Relaxed structures: ScV2N2Br

In ScV2N2Br, one Br atom in 4 was replaced by P, Cl or Se. All runs used one cell of 24 atoms, in which the atoms and the lattice relaxed.

P substituting for Br in ScV2N2Br (P-6m2), 1 in 4, spin-polarized, relaxed in PBE (VASP):
{"group": "P-6m2", "cell": {"a": 6.214, "c": 9.327}, "sites": [["Br", "3j", 0, 0.5, 0], ["N", "2i", "2/3", "1/3", 0.3456], ["N", "6n", 0.1666, 0.3332, 0.3458], ["P", "1a", 0, 0, 0], ["Sc", "1d", "1/3", "2/3", 0.5], ["Sc", "3k", 0.3321, 0.166, 0.5], ["V", "2g", 0, 0, 0.2448], ["V", "6n", 0.0006, 0.5003, 0.2533]]}

Se substituting for Br in ScV2N2Br (P-6m2), 1 in 4, spin-polarized, relaxed in PBE (VASP):
{"group": "P-6m2", "cell": {"a": 6.246, "c": 9.343}, "sites": [["Br", "3j", 0.0001, 0.5, 0], ["N", "2i", "2/3", "1/3", 0.3457], ["N", "6n", 0.1671, 0.3341, 0.346], ["Sc", "1d", "1/3", "2/3", 0.5], ["Sc", "3k", 0.3323, 0.1662, 0.5], ["Se", "1a", 0, 0, 0], ["V", "2g", 0, 0, 0.249], ["V", "6n", 0.0004, 0.5002, 0.2546]]}
